Relaxed structures: In0.5625Ga0.4375As/In0.9375Al0.0625As0.5P0.5 on In0.625Al0.375As(001)

Each layer is strained to the substrate's lattice, and an alloy is one quasirandom cell.

Bulk In0.9375Al0.0625As0.5P0.5, strained in its (001) plane (1 Al, 8 As, 15 In and 8 P atoms), relaxed in r2SCAN+rVV10:
32
Lattice="8.3835 0 0 0 8.3835 0 0 0 11.9746" pbc="T T T"
In 4.213 8.32 0.729
In 0.027 4.21 0.826
In 4.166 4.253 0.778
In 8.36 8.367 0.778
P 2.113 4.21 2.274
As 2.111 8.373 2.273
As 6.273 4.306 2.36
As 6.271 8.264 2.365
In 2.145 2.145 3.746
In 6.241 2.095 3.786
In 2.096 6.245 3.793
Al 6.283 6.281 3.841
P 4.28 6.273 5.173
P 8.292 6.271 5.17
As 0.015 2.109 5.262
P 4.178 2.111 5.265
In 4.207 4.215 6.706
In 0.029 8.313 6.706
In 4.165 8.361 6.66
In 8.367 4.259 6.752
P 2.11 4.218 8.177
P 6.272 4.21 8.204
P 2.112 8.356 8.178
As 6.274 8.37 8.211
In 2.099 2.097 9.628
In 6.287 2.147 9.686
In 6.24 6.241 9.729
In 2.143 6.285 9.674
As 0.009 2.113 11.228
As 4.184 2.11 11.231
As 0.015 6.272 11.201
P 4.176 6.27 11.204

A superlattice of the two layers (2 Al, 36 As, 11 Ga, 35 In and 12 P atoms), relaxed in r2SCAN:
96
Lattice="8.3835 0 0 0 8.3835 0 0 0 35.5449" pbc="T T T"
Ga 4.235 4.232 0.732
In 8.342 4.263 0.745
In 4.226 8.347 0.767
In 8.345 8.301 0.793
As 2.194 4.303 2.131
As 6.191 4.2 2.252
As 2.101 8.268 2.299
As 6.278 8.381 2.408
In 2.108 2.15 3.656
Ga 6.269 2.153 3.681
Ga 2.124 6.226 3.657
Ga 6.262 6.236 3.679
As 0.002 6.181 5.002
As 4.19 6.195 5.044
As 4.292 2.19 5.134
As 8.279 2.197 5.108
Ga 4.224 4.224 6.52
Ga 8.35 4.226 6.509
In 8.343 8.346 6.535
In 4.225 8.352 6.543
As 2.096 4.196 7.823
As 6.287 4.296 7.935
As 2.101 0.008 8.037
As 6.274 8.28 8.15
In 2.12 2.169 9.499
In 6.271 2.16 9.503
In 2.118 6.227 9.493
Ga 6.274 6.223 9.494
As 8.279 6.255 10.906
As 0.004 2.112 11.021
As 4.303 6.166 10.993
As 4.196 2.216 11.111
Ga 4.231 4.227 12.536
In 8.352 4.221 12.54
In 4.234 8.348 12.493
In 8.338 8.341 12.497
As 2.195 4.294 13.944
As 2.096 8.279 13.999
As 6.284 0.006 14.128
As 6.196 4.191 14.051
In 2.117 2.108 15.433
Ga 2.113 6.273 15.405
Ga 6.273 6.267 15.429
Ga 6.264 2.122 15.457
As 0.006 6.255 16.75
As 4.187 6.279 16.776
As 4.294 2.103 16.917
As 8.281 2.122 16.869
In 4.196 4.244 18.428
In 8.379 4.23 18.429
In 4.236 8.329 18.395
In 8.338 8.341 18.355
P 2.099 4.206 19.872
As 2.087 8.377 19.874
As 6.285 4.32 20.02
As 6.295 8.247 20.015
In 2.128 2.146 21.366
In 6.251 2.091 21.419
In 2.091 6.245 21.401
Al 6.288 6.283 21.505
P 4.268 6.275 22.809
P 8.304 6.271 22.815
As 0.016 2.109 22.907
P 4.171 2.11 22.885
In 4.202 4.211 24.344
In 4.161 8.366 24.298
In 8.37 4.258 24.398
In 0.032 8.314 24.352
P 2.109 4.217 25.829
P 6.271 4.212 25.85
P 2.112 8.357 25.826
As 6.272 8.372 25.855
In 2.094 2.094 27.279
In 6.29 2.149 27.338
In 2.138 6.288 27.327
In 6.244 6.244 27.382
As 0.01 2.104 28.893
As 4.181 2.111 28.877
As 0.016 6.282 28.872
P 4.173 6.269 28.852
In 4.207 8.321 30.349
In 4.158 4.252 30.402
In 8.36 8.371 30.448
In 0.036 4.206 30.462
P 2.118 4.208 31.923
As 2.135 8.378 31.933
As 6.268 4.299 31.973
As 6.239 8.271 32.01
In 6.212 2.111 33.429
In 2.182 2.152 33.417
In 2.122 6.243 33.451
Al 6.262 6.265 33.456
P 8.269 6.293 34.756
As 0.008 2.08 34.869
P 4.307 6.19 34.863
P 4.195 2.197 34.993
